Relaxed crystal structures

UVN2 (Pnma), relaxed in PBE:
{"group": "Pnma", "cell": {"a": 5.456, "b": 3.149, "c": 10.686}, "sites": [["U", "4c", 0.0768, 0.25, 0.1434], ["V", "4c", 0.4264, 0.25, 0.9025], ["N", "4c", 0.1669, 0.25, 0.7543], ["N", "4c", 0.2396, 0.25, 0.4929]]}

Mg3UN4 (I4/mmm), relaxed in PBE:
{"group": "I4/mmm", "cell": {"a": 4.591, "c": 8.824}, "sites": [["U", "2a", 0, 0, 0], ["Mg", "2b", 0, 0, 0.5], ["Mg", "4d", 0, 0.5, 0.25], ["N", "4c", 0, 0.5, 0], ["N", "4e", 0, 0, 0.2325]]}

Li3UN3 (Pm-3m), relaxed in PBE:
{"group": "Pm-3m", "cell": {"a": 4.376}, "sites": [["U", "1a", 0, 0, 0], ["N", "3d", 0.5, 0, 0], ["Li", "3c", 0, 0.5, 0.5]]}

Na3UN3 (Pm-3m), relaxed in PBE:
{"group": "Pm-3m", "cell": {"a": 4.635}, "sites": [["U", "1a", 0, 0, 0], ["N", "3d", 0.5, 0, 0], ["Na", "3c", 0, 0.5, 0.5]]}

Li3UN3 (P-31m), relaxed in PBE:
{"group": "P-31m", "cell": {"a": 5.972, "c": 5.343}, "sites": [["U", "2c", "1/3", "2/3", 0], ["N", "6k", 0.3804, 0, 0.2235], ["Li", "6k", 0.311, 0, 0.6276]]}

Li6UN4 (P-42m), no spin, relaxed in PBE:
{"group": "P-42m", "cell": {"a": 5.254, "c": 4.554}, "sites": [["U", "1a", 0, 0, 0], ["Li", "1b", 0.5, 0.5, 0.5], ["Li", "1d", 0.5, 0.5, 0], ["Li", "2e", 0.5, 0, 0], ["Li", "2f", 0.5, 0, 0.5], ["N", "4n", 0.2497, 0.2497, 0.2127]]}
